Relaxed surfaces of Sn3As2Sb (P-3m1)

Miller indices refer to the conventional cell with roughly a = 4.1 Å, c = 10.1 Å. A slab's termination, or an adsorbate's site, needn't be the most stable one. Unless it was free, the lattice is the bulk crystal's, which may come from another functional.

A (01-12) slab (10 As, 5 Sb and 15 Sn atoms), relaxed in r2SCAN+rVV10:
30
Lattice="4.139 0 0 0 12.4321 0 0 0 26.1641" pbc="T T F"
Sb 0 4.086 7.077
Sn 2.07 6.362 7.219
As 0 0.03 7.331
As 0 8.382 7.298
Sn 2.07 10.404 7.384
Sn 2.07 1.961 7.468
Sn 0 8.422 10.044
Sn 0 0.009 10.122
Sn 0 4.025 10.091
Sb 2.07 6.212 10.11
As 2.07 10.424 10.132
As 2.07 2.034 10.205
Sn 2.07 10.491 13.033
As 0 0.043 13.1
Sn 2.07 2.067 13.082
As 0 4.091 13.064
Sn 2.07 6.075 13.131
Sb 0 8.283 13.082
As 2.07 2.1 15.959
Sn 0 4.125 16.042
As 2.07 6.142 16.032
Sn 0 0.109 16.073
Sn 0 8.144 16.12
Sb 2.07 10.355 16.054
Sn 2.07 2.173 18.696
As 0 4.104 18.833
Sn 2.07 6.163 18.78
As 0 8.184 18.866
Sn 2.07 10.204 18.945
Sb 0 0.048 19.087

A (11-26) slab (16 As, 8 Sb and 24 Sn atoms), relaxed in r2SCAN+rVV10:
48
Lattice="7.169 0 0 0 16.042 0 0 0 23.6804" pbc="T T F"
Sb 0.335 3.583 6.848
As 2.748 13.978 7.008
Sn 1.34 0.422 7.169
As 5.187 8.594 7.23
Sn 3.783 11.266 7.296
Sn 6.253 6.121 7.614
Sb 3.78 1.773 8.172
As 6.098 12.268 8.513
As 1.387 7.088 8.697
Sn 4.718 14.859 8.652
Sn 2.391 4.424 8.768
Sn 7.16 9.609 8.873
Sn 1.417 13.344 9.282
Sn 6.268 2.887 9.419
Sn 3.847 8.147 9.566
As 2.57 10.73 9.712
Sb 0.095 0.059 9.797
As 4.893 5.417 9.85
Sn 2.618 1.279 10.829
Sn 4.897 11.747 10.963
As 1.204 3.77 11.125
Sn 0.11 6.484 11.104
Sb 3.485 14.433 11.238
As 5.95 9.083 11.258
As 4.803 2.177 12.422
Sb 0.099 12.869 12.442
Sn 3.474 4.776 12.576
As 2.381 7.49 12.556
Sn 5.856 15.555 12.717
Sn 0.967 9.98 12.852
As 5.86 5.842 13.831
Sb 3.49 11.201 13.883
As 1.015 0.53 13.968
Sn 6.907 3.113 14.114
Sn 4.486 8.373 14.261
Sn 2.167 13.957 14.398
Sn 3.594 1.65 14.807
Sn 1.193 6.836 14.913
As 2.197 4.171 14.984
Sn 6.035 12.443 15.029
As 4.655 15.034 15.167
Sb 6.974 9.486 15.509
Sn 4.5 5.139 16.066
Sn 6.97 16.036 16.384
As 5.566 2.666 16.45
Sn 2.245 10.838 16.511
As 0.836 13.324 16.672
Sb 3.249 7.677 16.832

A (11-26) slab (24 As, 12 Sb and 36 Sn atoms), relaxed in r2SCAN+rVV10:
72
Lattice="7.169 0 0 0 16.042 0 0 0 28.9216" pbc="T T F"
Sb 7.07 3.388 7.073
Sn 1.287 0.363 7.19
As 2.358 13.787 7.244
As 4.819 8.384 7.276
Sn 3.624 11.215 7.379
Sn 6.055 6.028 7.715
Sb 3.609 1.732 8.425
Sn 4.649 14.797 8.379
Sn 6.958 9.486 8.616
As 5.955 12.143 8.587
Sn 2.161 4.307 8.721
As 1.259 6.969 8.681
Sn 1.19 13.254 9.623
Sn 3.648 8.029 9.724
Sb 0.054 0.058 9.813
Sn 6.028 2.804 9.779
As 2.471 10.638 9.834
As 4.767 5.377 10.02
Sn 4.792 11.667 11.027
Sn 2.454 1.23 11.136
Sn 0.045 6.438 11.148
Sb 3.642 14.496 11.101
As 6.012 9.06 11.183
As 1.224 3.79 11.256
Sn 1.205 10.057 12.381
As 4.796 2.196 12.539
As 2.392 7.44 12.535
Sb 0.035 12.856 12.471
Sn 3.547 4.803 12.575
Sn 5.972 15.616 12.574
As 1.246 0.613 13.818
Sn 4.752 8.453 13.752
Sb 3.605 11.256 13.832
Sn 7.136 3.209 13.891
As 5.965 5.85 13.86
Sn 2.391 14.023 13.936
Sn 3.617 1.643 15.03
Sn 1.194 6.872 14.986
As 2.339 4.24 15.103
Sb 7.149 9.638 15.089
As 4.788 15.044 15.062
Sn 6.002 12.441 15.17
Sn 0.037 0.05 16.346
Sn 4.782 5.278 16.348
As 5.958 2.656 16.382
As 1.192 13.454 16.386
Sb 3.55 8.039 16.45
Sn 2.379 10.837 16.54
As 2.36 1.063 17.666
As 4.741 11.834 17.738
Sn 1.13 3.623 17.785
Sb 7.111 6.398 17.82
Sn 3.54 14.457 17.774
Sn 5.962 9.228 17.895
As 5.987 15.517 18.902
Sn 4.726 2.048 19.143
Sb 3.531 4.795 19.108
As 1.114 10.257 19.087
Sn 7.106 12.866 19.198
Sn 2.394 7.641 19.299
Sn 1.424 0.546 20.201
As 2.325 13.925 20.24
As 4.799 8.751 20.335
Sn 3.795 11.408 20.306
Sb 7.144 3.12 20.497
Sn 6.104 6.098 20.543
Sn 4.698 14.866 21.206
Sn 7.129 9.679 21.543
As 5.935 12.511 21.646
Sn 2.297 4.49 21.732
As 1.226 7.107 21.678
Sb 3.683 1.465 21.849

A (30-32) slab (18 As, 9 Sb and 27 Sn atoms), relaxed in r2SCAN+rVV10 with the first 20 atoms held:
54
Lattice="4.139 0 0 0 31.3028 0 0 0 24.4275" pbc="T T F"
Sn 0 5.64 10.309
Sn 2.07 1.784 10.629
As 0 17.637 10.677
Sb 2.07 14.01 11.051
Sn 0 29.661 11.051
As 0 10.382 11.425
Sn 2.07 26.235 11.472
As 2.07 6.929 11.84
Sn 0 22.379 11.792
Sb 0 3.302 12.214
Sn 2.07 18.953 12.214
Sn 0 15.527 12.635
As 2.07 30.977 12.588
Sn 2.07 11.671 12.955
As 0 27.524 13.003
Sn 0 8.245 13.377
Sb 2.07 23.897 13.377
Sn 2.07 4.819 13.798
As 0 20.269 13.751
Sn 0 0.963 14.118
Sn 0 2.457 7.178
As 2.07 18.788 7.164
Sn 2.07 30.363 7.629
As 2.07 10.507 7.701
Sn 0 27.051 7.837
As 0 7.227 8.247
Sn 2.07 23.018 8.277
Sb 2.07 3.889 8.635
Sn 0 19.712 8.681
Sb 0 14.315 8.925
Sn 2.07 16.813 8.929
As 0 0.332 8.979
Sn 0 11.5 8.994
As 2.07 28.177 9.313
Sn 2.07 8.469 9.403
Sb 0 24.657 9.533
As 2.07 21.194 10.363
As 2.07 16.713 14.064
Sb 0 13.249 14.895
Sn 2.07 29.437 15.024
As 2.07 9.729 15.115
As 0 6.272 15.449
Sn 0 26.406 15.434
Sn 2.07 21.093 15.498
Sb 0 23.591 15.502
Sn 0 18.195 15.747
Sb 2.07 2.714 15.793
Sn 2.07 14.889 16.151
As 0 30.679 16.181
Sn 0 10.855 16.591
As 2.07 27.4 16.727
Sn 2.07 7.543 16.799
Sn 0 4.146 17.25
As 2.07 19.119 17.263

A (01-15) slab (24 As, 12 Sb and 36 Sn atoms), relaxed in r2SCAN+rVV10 with the first 30 atoms held:
72
Lattice="8.278 0 0 -2.0695 20.6005 0 0 0 24.8839" pbc="T T F"
Sn 0 20.043 10.546
Sn 4.139 20.043 10.546
Sn 0 6.237 10.675
Sn 4.139 6.237 10.675
Sn 2.07 13.031 10.803
Sn 6.209 13.031 10.803
As 2.07 4.392 11.507
As 6.209 4.392 11.507
As 0 11.2 11.61
As 4.139 11.2 11.61
Sb 2.07 18.097 11.558
Sb 6.209 18.097 11.558
Sn 0 2.561 12.314
Sn 4.139 2.561 12.314
Sn 2.07 9.356 12.442
Sn 6.209 9.356 12.442
Sn 0 16.15 12.57
Sn 4.139 16.15 12.57
Sb 2.07 0.615 13.326
Sb 6.209 0.615 13.326
As 0 7.511 13.274
As 4.139 7.511 13.274
As 2.07 14.319 13.377
As 6.209 14.319 13.377
Sn 2.07 5.68 14.081
Sn 6.209 5.68 14.081
Sn 0 12.474 14.209
Sn 4.139 12.474 14.209
Sn 2.07 19.268 14.338
Sn 6.209 19.268 14.338
Sn 0.011 0.072 7.31
Sn 6.232 6.831 7.356
Sn 2.071 6.852 7.361
Sb 6.251 12.583 7.845
Sb 2.104 12.578 7.857
As 0.025 5.188 8.135
As 4.147 5.201 8.129
As -0.051 18.888 8.078
As 4.251 18.855 8.095
Sn 2.088 17.201 8.711
Sn 6.255 17.151 8.788
Sb 0.014 14.431 8.866
Sb 4.174 14.426 8.872
Sn 2.101 3.175 9.008
Sn 6.168 3.185 9.002
Sn 0.003 10.099 9.099
Sn 4.131 10.091 9.104
As 6.22 8.293 9.729
As 0.01 1.289 9.822
As 2.075 8.279 9.751
As 4.147 1.313 9.896
As 4.131 17.398 14.988
As 6.203 10.433 15.133
As -0.01 17.422 15.062
As 2.058 10.418 15.155
Sn -0.003 8.612 15.785
Sn 4.147 8.62 15.78
Sn 2.11 15.526 15.882
Sn 6.177 15.536 15.876
Sb -0.014 4.28 16.018
Sb 4.104 4.286 16.012
Sn 2.023 1.56 16.095
Sn 6.19 1.51 16.173
As -0.025 13.523 16.749
As 4.131 13.51 16.755
As -2.018 20.424 16.806
As 1.958 20.457 16.789
Sb 2.027 6.129 17.038
Sb 6.174 6.133 17.027
Sn 2.046 11.88 17.528
Sn 6.207 11.859 17.523
Sn -0.011 18.64 17.574

A (11-24) slab (14 As, 7 Sb and 21 Sn atoms), relaxed in r2SCAN+rVV10 with the first 14 atoms held:
42
Lattice="7.169 0 0 0 13.103 0 0 0 25.0678" pbc="T T F"
Sn 1.195 11.691 10.79
As 1.195 5.3 10.921
As 2.39 9.139 11.38
Sn 2.39 2.748 11.511
Sb 3.584 0.014 11.953
Sn 3.584 6.566 11.953
Sn 4.779 10.383 12.394
As 4.779 3.992 12.525
As 5.974 7.832 12.985
Sn 5.974 1.441 13.115
Sn 0 5.258 13.557
Sb 0 11.81 13.557
Sn 1.195 9.076 13.998
As 1.195 2.685 14.129
Sn 1.353 0.849 7.14
Sn 0.091 10.34 7.322
Sb 6.193 3.106 7.64
As 1.227 7.858 7.665
As 2.393 11.608 8.238
Sn 2.359 5.32 8.408
Sb 3.487 2.426 8.471
Sn 3.394 9.091 8.795
Sn 4.695 12.911 9.319
As 4.632 6.589 9.388
Sb 0.11 1.333 9.783
As 6 10.42 9.805
Sn 5.955 4.393 10.149
Sn 0.078 7.888 10.133
As 2.383 6.567 14.61
Sn 2.337 0.195 14.903
Sb 3.518 10.5 15.301
Sn 3.469 3.935 15.49
Sn 4.844 7.79 15.453
As 4.747 1.392 15.59
As 5.914 5.277 16.06
Sn 6.053 12.062 16.234
Sn 0.13 2.787 16.716
Sb 0.067 9.137 16.855
Sn 1.059 6.349 16.971
As 1.074 0.105 17.319
As 2.228 4.138 17.876
Sn 2.28 10.783 17.938

A (01-16) slab (14 As, 7 Sb and 21 Sn atoms), relaxed in r2SCAN+rVV10 with the first 16 atoms held:
42
Lattice="4.139 0 0 0 23.7847 0 0 0 24.8079" pbc="T T F"
Sn 2.07 3.241 10.578
Sb 0 15.134 10.578
Sn 0 20.241 10.955
As 2.07 8.26 11.142
As 0 1.463 11.545
Sn 2.07 13.267 11.732
Sn 0 6.482 12.109
Sb 2.07 18.375 12.109
Sn 2.07 23.482 12.486
As 0 11.502 12.673
As 2.07 4.705 13.076
Sn 0 16.509 13.263
Sn 2.07 9.724 13.64
Sb 0 21.616 13.64
Sn 0 2.939 14.017
As 2.07 14.743 14.204
Sn 0 3.547 7.22
Sn 2.07 20.88 7.62
Sb 0 10.911 7.842
Sn 0 15.255 7.791
As 2.07 1.967 8.149
As 0 19.2 8.408
Sn 2.07 6.905 8.695
Sb 2.07 12.747 8.661
Sn 0 0.064 9.106
Sn 2.07 17.23 9.34
As 0 5.217 9.474
As 2.07 22.007 10.17
Sn 0 9.94 10.505
As 0 7.824 14.692
Sn 2.07 19.774 15.112
Sn 2.07 6.019 15.482
Sn 0 13.072 15.476
As 0 17.979 15.615
Sb 2.07 1.64 16.041
As 2.07 11.023 16.076
Sn 0 22.782 16.334
Sn 2.07 15.932 16.685
Sb 0 3.629 16.87
Sn 0 9.429 16.986
As 2.07 21.324 17.291
As 0 14.528 17.736

A (01-13) slab (20 As, 10 Sb and 30 Sn atoms), relaxed in r2SCAN+rVV10 with the first 24 atoms held:
60
Lattice="4.139 0 0 0 29.5839 0 0 0 26.5866" pbc="T T F"
Sn 0 13.437 11.028
Sn 2.07 28.229 11.028
Sb 2.07 11.305 11.545
Sb 0 26.097 11.545
Sn 0 9.173 12.063
Sn 2.07 23.964 12.063
As 2.07 7.202 12.409
As 0 21.994 12.409
Sn 0 5.212 12.776
Sn 2.07 20.004 12.776
As 2.07 3.222 13.143
As 0 18.013 13.143
Sn 0 1.251 13.489
Sn 2.07 16.043 13.489
Sb 0 13.911 14.007
Sb 2.07 28.703 14.007
Sn 2.07 11.778 14.524
Sn 0 26.57 14.524
As 0 9.808 14.87
As 2.07 24.6 14.87
Sn 2.07 7.818 15.237
Sn 0 22.61 15.237
As 0 5.827 15.604
As 2.07 20.619 15.604
Sn 0 4.022 7.205
As 0 16.67 7.448
As 2.07 2.222 7.574
Sn 0 0.063 7.99
Sn 2.07 15.021 8.046
As 0 12.772 8.307
As 2.07 27.626 8.319
Sn 2.07 10.901 8.713
Sn 0 25.683 8.687
Sb 0 8.639 8.831
Sb 2.07 23.409 9.015
Sn 2.07 6.698 9.722
Sn 0 21.398 9.735
As 0 4.71 9.909
Sn 0 17.421 10.01
As 2.07 19.426 10.065
Sn 2.07 2.649 10.279
As 0 0.686 10.692
As 2.07 15.391 10.793
Sn 0 18.866 15.679
Sn 2.07 3.847 16.018
Sb 0 1.713 16.548
Sb 2.07 16.389 16.908
Sn 2.07 29.041 16.902
Sn 0 14.014 16.964
As 0 27.109 17.234
As 2.07 12.22 17.295
Sn 0 10.189 17.604
Sn 2.07 25.089 17.581
As 2.07 8.273 18.004
As 0 22.899 17.977
Sn 0 6.398 18.307
Sb 0 17.877 18.316
Sn 2.07 21.091 18.314
Sb 2.07 4.231 18.99
Sn 0 2.212 19.43

A (11-21) slab (24 As, 12 Sb and 36 Sn atoms), relaxed in r2SCAN+rVV10:
72
Lattice="10.9679 0 0 -4.6859 13.5506 0 0 0 26.4471" pbc="T T F"
Sb 5.121 1.653 6.867
Sn 5.023 6.722 7.433
As 4.301 11.772 7.822
As 7.117 5.121 8.189
Sn 7.144 9.941 8.172
Sn 2.108 13.251 8.158
Sn 9.309 3.37 8.33
As 0.777 1.317 8.369
Sb -0.014 11.344 8.502
Sn 3.263 0.286 8.592
Sn 0.465 6.483 8.653
Sb 3.231 4.867 8.945
As -1.774 8.264 8.91
Sn 5.605 3.184 9.293
Sn 3.418 9.988 9.611
As 5.504 8.283 9.683
As 7.924 1.471 9.926
Sn 5.513 13.205 9.855
Sn 7.924 6.44 10.391
Sn 1.415 2.893 10.535
As -0.706 4.802 10.527
As -3.393 11.403 10.515
Sb 1.519 8.123 10.906
Sn -0.871 9.892 10.879
Sb 3.964 1.361 11.199
Sn 4.048 6.354 11.342
Sn 1.744 13.27 11.809
As 3.88 11.391 11.894
As 6.352 4.755 11.995
Sn 8.563 2.915 12.291
Sn 6.326 9.756 12.264
As -0.042 1.261 12.445
As -2.383 8.07 12.724
Sn -2.514 13.043 12.71
Sn -0.049 6.325 12.961
Sb 2.448 4.624 13.156
Sb -0.071 11.369 13.291
Sn 2.427 9.668 13.486
Sn 4.891 2.95 13.737
As 4.76 7.924 13.723
As 7.105 1.182 14.002
Sn 7.019 6.238 14.183
Sn 4.782 13.078 14.156
As 6.993 11.238 14.452
Sn 0.633 2.723 14.638
As -1.503 4.602 14.553
Sn -1.671 9.639 15.105
Sb 3.1 1.081 15.248
Sb 0.858 7.87 15.541
Sn 3.248 6.101 15.568
As 5.77 4.59 15.932
As 3.083 11.191 15.92
Sn 0.963 13.1 15.912
Sn 5.421 9.553 16.056
As 10.107 0.971 16.521
Sn 7.832 2.788 16.592
Sn -1.041 6.005 16.836
As 7.841 7.71 16.764
Sn -3.228 12.809 17.154
As 4.152 7.729 17.537
Sb -0.854 11.126 17.502
Sn 1.912 9.51 17.794
Sn 3.8 2.157 17.855
Sb 2.391 4.649 17.945
As 6.286 1.126 18.078
Sn 4.036 12.623 18.117
Sn 0.27 2.742 18.289
Sn 6.201 6.052 18.275
As 6.228 10.872 18.258
As 9.044 4.221 18.625
Sn -2.646 9.271 19.014
Sb 1.942 0.79 19.58

A (11-25) slab (32 As, 16 Sb and 48 Sn atoms), relaxed in r2SCAN+rVV10 with the first 34 atoms held:
96
Lattice="14.338 0 0 3.5845 14.4995 0 0 0 25.8776" pbc="T T F"
Sn 1.195 0.791 10.901
Sn 8.364 0.791 10.901
As 5.974 12.69 11.205
As 13.143 12.69 11.205
Sn 7.169 10.069 11.489
Sn 14.338 10.069 11.489
As 8.364 7.448 11.773
As 15.533 7.448 11.773
Sn 2.39 4.847 12.078
Sn 9.559 4.847 12.078
Sb 3.584 2.081 12.214
Sb 10.753 2.081 12.214
Sn 8.364 13.814 12.35
Sn 15.533 13.814 12.35
As 9.559 11.213 12.655
As 16.728 11.213 12.655
Sn 3.584 8.592 12.939
Sn 10.753 8.592 12.939
As 4.779 5.971 13.223
As 11.948 5.971 13.223
Sn 5.974 3.37 13.527
Sn 13.143 3.37 13.527
Sb 7.169 0.604 13.664
Sb 14.338 0.604 13.664
Sn 4.779 12.337 13.8
Sn 11.948 12.337 13.8
As 5.974 9.736 14.104
As 13.143 9.736 14.104
Sn 7.169 7.115 14.388
Sn 14.338 7.115 14.388
As 1.195 4.494 14.673
As 8.364 4.494 14.673
Sn 2.39 1.893 14.977
Sn 9.559 1.893 14.977
Sn 3.681 14.259 7.312
As 12.011 11.649 7.367
As 4.799 11.761 7.526
Sb 14.137 6.715 7.721
Sn 1.226 3.588 7.769
Sn 8.363 3.695 7.886
Sn 5.961 9.183 7.863
Sb 6.074 5.961 7.952
Sn 13.24 9.416 8.04
As 2.333 1.039 8.38
As 9.561 1.038 8.414
Sn 14.09 12.934 8.605
Sn 7.016 12.883 8.654
As 8.283 10.262 8.933
Sb 3.52 5.012 9.031
As 15.583 10.383 8.965
Sb 10.655 5.023 9.214
Sn 2.149 7.753 9.224
Sn 9.542 7.813 9.315
Sn 11.775 2.159 9.488
Sn 4.715 2.19 9.554
Sn 10.779 11.58 9.783
As 16.816 14.184 9.814
As 9.562 14.115 9.908
Sn 3.614 11.535 9.994
As 4.724 8.908 10.295
As 11.866 8.88 10.363
Sb 14.46 3.638 10.492
Sn 13.13 6.336 10.514
Sb 7.198 3.548 10.564
Sn 6.021 6.41 10.81
Sn 8.317 10.773 15.067
Sb 7.14 13.636 15.314
Sn 15.546 10.848 15.364
Sb 14.216 13.546 15.385
As 2.472 8.304 15.514
As 9.614 8.276 15.582
Sn 10.724 5.648 15.884
As 4.776 3.069 15.97
As 11.86 3 16.063
Sn 3.559 5.604 16.094
Sn 6.039 0.494 16.324
Sn 13.316 0.526 16.389
Sn 4.796 9.371 16.563
Sn 12.188 9.431 16.654
Sb 3.683 12.161 16.664
Sb 10.818 12.172 16.846
As 13.092 6.8 16.913
As 6.054 6.921 16.945
Sn 7.322 4.301 17.223
Sn 14.586 4.25 17.273
As 1.192 1.646 17.464
As 8.42 1.645 17.498
Sn 15.436 7.768 17.837
Sb 8.264 11.222 17.926
Sn 8.377 8 18.015
Sn 5.975 13.489 17.991
Sn 13.112 13.596 18.109
Sb 14.539 10.469 18.157
As 9.539 5.423 18.351
As 2.327 5.534 18.511
Sn 10.657 2.925 18.565

A (01-14) slab (20 As, 10 Sb and 30 Sn atoms), relaxed in r2SCAN+rVV10 with the first 24 atoms held:
60
Lattice="4.139 0 0 0 35.1421 0 0 0 24.6401" pbc="T T F"
Sb 2.07 5.861 10.642
Sn 2.07 14.646 10.642
Sb 2.07 23.432 10.642
Sn 2.07 32.217 10.642
As 0 12.727 11.284
As 0 30.298 11.284
Sn 0 3.822 11.453
Sn 0 21.393 11.453
Sn 2.07 10.824 11.903
Sn 2.07 28.395 11.903
As 2.07 1.919 12.072
As 2.07 19.49 12.072
Sn 0 0 12.714
Sb 0 8.786 12.714
Sn 0 17.571 12.714
Sb 0 26.357 12.714
As 2.07 15.652 13.356
As 2.07 33.223 13.356
Sn 2.07 6.747 13.525
Sn 2.07 24.318 13.525
Sn 0 13.749 13.975
Sn 0 31.32 13.975
As 0 4.844 14.144
As 0 22.415 14.144
As 0 6.763 7.086
Sn 0 15.512 7.331
Sn 0 33.118 7.31
Sn 2.07 5.187 7.839
Sn 2.07 22.472 7.867
As 2.07 13.794 8.022
As 2.07 31.415 8.017
Sb 0 2.853 8.515
Sb 0 20.52 8.548
Sn 0 11.761 8.685
Sn 0 29.376 8.685
As 2.07 9.831 9.336
As 2.07 27.458 9.312
Sn 2.07 0.999 9.546
Sn 0 7.911 9.531
Sn 2.07 18.477 9.467
As 0 34.191 9.848
As 0 16.55 9.902
Sn 0 25.581 9.889
Sn 2.07 20.303 14.776
Sn 2.07 2.886 15.132
As 0 0.793 15.357
As 0 18.34 15.376
Sn 0 9.495 15.524
Sn 0 27.215 15.588
Sb 2.07 12.101 15.71
Sb 2.07 29.842 15.801
Sn 2.07 16.472 15.958
Sn 2.07 34.117 15.952
As 2.07 7.767 16.081
As 2.07 25.271 16.11
Sn 0 23.455 16.697
Sn 0 5.434 16.808
Sb 0 13.907 16.915
Sb 0 31.669 16.948
As 2.07 3.9 17.616

A (11-25) slab (16 As, 8 Sb and 24 Sn atoms), relaxed in r2SCAN+rVV10 with the first 19 atoms held:
48
Lattice="7.169 0 0 3.5845 14.4995 0 0 0 25.5732" pbc="T T F"
As 2.39 8.259 10.617
Sn 3.584 5.638 10.901
As 4.779 3.017 11.185
Sn 5.974 0.416 11.489
Sb 3.584 12.149 11.625
Sn 4.779 9.383 11.762
As 5.974 6.782 12.066
Sn 7.169 4.161 12.35
As 1.195 1.54 12.634
Sn 5.974 13.439 12.939
Sb 7.169 10.672 13.075
Sn 8.364 7.906 13.212
As 2.39 5.305 13.516
Sn 3.584 2.684 13.8
As 4.779 0.063 14.084
Sn 9.559 11.962 14.388
Sb 3.584 9.196 14.525
Sn 4.779 6.43 14.661
As 5.974 3.828 14.966
Sn 8.243 13.769 7.106
Sn 2.146 4.776 7.216
Sb 2.422 1.757 7.311
As 9.46 11.11 7.878
Sn 3.544 8.598 8.116
As 4.555 5.669 8.24
Sb 7.033 0.681 8.327
Sn 5.922 3.382 8.778
Sn 4.566 12.242 8.911
As 5.842 9.678 9.277
Sn 7.099 7.078 9.538
As 8.254 4.408 9.725
Sb 7.282 13.678 9.881
Sn 2.444 1.93 10.21
Sn 8.283 10.868 10.3
As 4.732 13.125 15.442
Sn 7.085 1.194 15.504
Sb 7.137 7.68 15.948
Sn 1.394 5.042 16.063
Sn 5.907 10.478 16.08
As 2.345 2.421 16.339
Sn 7.343 14.357 16.661
As 8.351 11.673 16.878
Sn 4.675 3.414 17.327
Sn 2.544 9.112 17.252
Sb 3.716 6.221 17.45
Sn 3.528 12.666 17.931
As 5.896 1.024 17.958
As 4.658 10.278 18.457

A (01-16) slab (14 As, 7 Sb and 21 Sn atoms), relaxed in r2SCAN+rVV10 with the first 16 atoms held:
42
Lattice="4.139 0 0 0 23.7847 0 0 0 24.5922" pbc="T T F"
Sn 2.07 0.302 10.389
Sb 2.07 5.41 10.765
Sn 0 17.302 10.765
Sn 2.07 10.517 11.142
As 0 22.321 11.329
As 2.07 15.524 11.732
Sn 0 3.544 11.919
Sb 0 8.651 12.296
Sn 2.07 20.544 12.296
Sn 0 13.759 12.673
As 2.07 1.778 12.86
As 0 18.766 13.263
Sn 2.07 6.785 13.45
Sn 0 0 13.827
Sb 2.07 11.892 13.827
Sn 2.07 17 14.204
As 0.001 5.843 7.222
Sn 2.071 17.687 7.407
Sb 2.071 23.354 7.527
Sn 0.002 10.888 7.838
Sn 2.071 4.297 8.062
As 0.001 16.09 8.3
Sb 0 1.573 8.364
As 2.073 9.259 8.736
Sn 0.002 21.048 8.905
Sn 2.069 14.168 9.301
Sn 4.136 7.237 9.531
As 2.072 19.273 9.692
As 0.001 12.312 10.268
As 0.001 4.99 14.324
As 2.072 21.814 14.9
Sn 4.136 10.065 15.061
Sn 2.069 3.135 15.292
Sn 0.002 20.039 15.687
As 2.073 8.044 15.856
Sb 0 15.729 16.229
As 0.001 1.212 16.292
Sn 2.071 13.005 16.53
Sn 0.002 6.414 16.755
Sb 2.071 17.733 17.065
Sn 2.071 23.4 17.185
As 0.001 11.46 17.37

A (01-15) slab (24 As, 12 Sb and 36 Sn atoms), relaxed in r2SCAN+rVV10 with the first 30 atoms held:
72
Lattice="4.139 0 0 0 41.2009 0 0 0 24.9873" pbc="T T F"
Sb 2.07 5.622 10.726
As 0 12.519 10.675
Sb 0 26.223 10.726
As 2.07 33.119 10.675
As 2.07 19.327 10.778
As 0 39.927 10.778
Sn 2.07 10.688 11.482
Sn 0 31.288 11.482
Sn 0 17.482 11.61
Sn 2.07 38.082 11.61
Sn 0 3.676 11.738
Sn 2.07 24.276 11.738
As 2.07 15.637 12.442
As 0 36.238 12.442
As 2.07 1.845 12.545
Sb 0 8.741 12.494
As 0 22.445 12.545
Sb 2.07 29.341 12.494
Sn 0 13.806 13.249
Sn 2.07 34.407 13.249
Sn 0 0 13.377
Sn 2.07 20.6 13.377
Sn 2.07 6.794 13.506
Sn 0 27.395 13.506
As 0 18.756 14.209
As 2.07 39.356 14.209
As 0 4.963 14.313
Sb 2.07 11.859 14.261
As 2.07 25.564 14.313
Sb 0 32.46 14.261
As 0 6.911 7.012
As 0 33.604 7.16
Sb 2.07 1.166 7.633
Sn 2.07 5.348 7.736
Sn 0 24.973 8.066
Sn 2.07 32.14 8.119
Sn 0 11.319 8.166
Sn 2.07 18.067 8.293
Sn 0 38.679 8.263
Sb 0 2.93 8.58
As 2.07 9.658 8.983
Sb 2.07 23.136 8.953
As 0 30.018 9.017
As 0 16.399 9.073
As 2.07 37.034 9.08
Sn 0 34.88 9.532
Sn 0 7.649 9.58
Sn 2.07 28.302 9.837
Sn 2.07 14.444 9.892
Sn 0 21.157 10.055
Sn 2.07 0.416 10.317
Sn 0 37.667 14.67
Sn 2.07 16.926 14.932
Sn 0 23.639 15.095
Sn 0 9.78 15.15
Sn 2.07 30.433 15.408
Sn 2.07 3.202 15.455
As 0 1.049 15.908
As 2.07 21.684 15.915
As 2.07 8.064 15.97
Sb 0 14.947 16.035
As 0 28.425 16.004
Sb 2.07 35.152 16.407
Sn 0 20.015 16.694
Sn 2.07 40.604 16.724
Sn 2.07 26.763 16.821
Sn 0 5.942 16.868
Sn 2.07 13.109 16.921
Sn 0 32.735 17.252
Sb 0 36.916 17.354
As 2.07 4.478 17.827
As 2.07 31.171 17.975

A (01-16) slab (28 As, 14 Sb and 42 Sn atoms), relaxed in r2SCAN+rVV10 with the first 34 atoms held:
84
Lattice="8.278 0 0 0 23.7847 0 0 0 24.995" pbc="T T F"
Sn 2.07 0.302 10.389
Sn 6.209 0.302 10.389
Sb 2.07 5.41 10.765
Sb 6.209 5.41 10.765
Sn 0 17.302 10.765
Sn 4.139 17.302 10.765
Sn 2.07 10.517 11.142
Sn 6.209 10.517 11.142
As 0 22.321 11.329
As 4.139 22.321 11.329
As 2.07 15.524 11.732
As 6.209 15.524 11.732
Sn 0 3.544 11.919
Sn 4.139 3.544 11.919
Sb 0 8.651 12.296
Sb 4.139 8.651 12.296
Sn 2.07 20.544 12.296
Sn 6.209 20.544 12.296
Sn 0 13.759 12.673
Sn 4.139 13.759 12.673
As 2.07 1.778 12.86
As 6.209 1.778 12.86
As 0 18.766 13.263
As 4.139 18.766 13.263
Sn 2.07 6.785 13.45
Sn 6.209 6.785 13.45
Sn 0 0 13.827
Sn 4.139 0 13.827
Sb 2.07 11.892 13.827
Sb 6.209 11.892 13.827
Sn 2.07 17 14.204
Sn 6.209 17 14.204
As 0 5.019 14.391
As 4.139 5.019 14.391
As 0.316 5.95 7.128
Sn 2.073 17.606 7.343
Sn 6.209 17.59 7.396
Sb 2.932 0.289 7.588
Sb 5.519 22.909 7.631
Sn 4.176 10.934 7.822
Sn 0.018 11.035 7.829
Sn 6.628 4.322 8.11
Sn 1.866 4.147 8.3
As 0.016 16.033 8.313
As 4.12 16.036 8.321
Sb 4.243 2.534 8.688
As 6.283 9.32 8.681
As 2.058 9.351 8.665
Sn 8.268 20.995 8.895
Sb 8.244 2.147 9.137
Sn 4.235 20.813 9.084
Sn 2.057 14.133 9.291
Sn 6.216 14.124 9.305
Sn 0.086 7.343 9.527
As 2.038 19.23 9.625
Sn 4.143 7.344 9.664
As 6.289 19.187 9.698
As 4.155 12.28 10.292
As 8.258 12.321 10.327
As 2.079 21.815 14.872
As 6.205 21.848 14.916
Sn 8.208 10.01 15.128
Sn 6.179 3.137 15.293
Sn 4.187 10.069 15.264
Sn 2.023 3.257 15.542
Sn 4.137 20.06 15.684
Sn 8.27 20.057 15.671
As 2.068 8.202 15.804
As 6.214 8.211 15.823
Sb 0.048 15.662 16.218
Sb 4.2 15.703 16.237
As 0.022 1.224 16.282
As 4.141 1.205 16.268
Sn 2.063 13.023 16.524
Sn 6.23 13.009 16.544
Sn 0.241 6.337 16.78
Sn 3.857 6.328 16.825
Sb 2.122 17.662 17.063
Sb 6.272 17.651 17.079
Sn 2.069 23.389 17.171
Sn 6.217 23.426 17.213
As 0.013 11.473 17.386
As 4.141 11.582 17.489
As 2.016 4.611 17.858
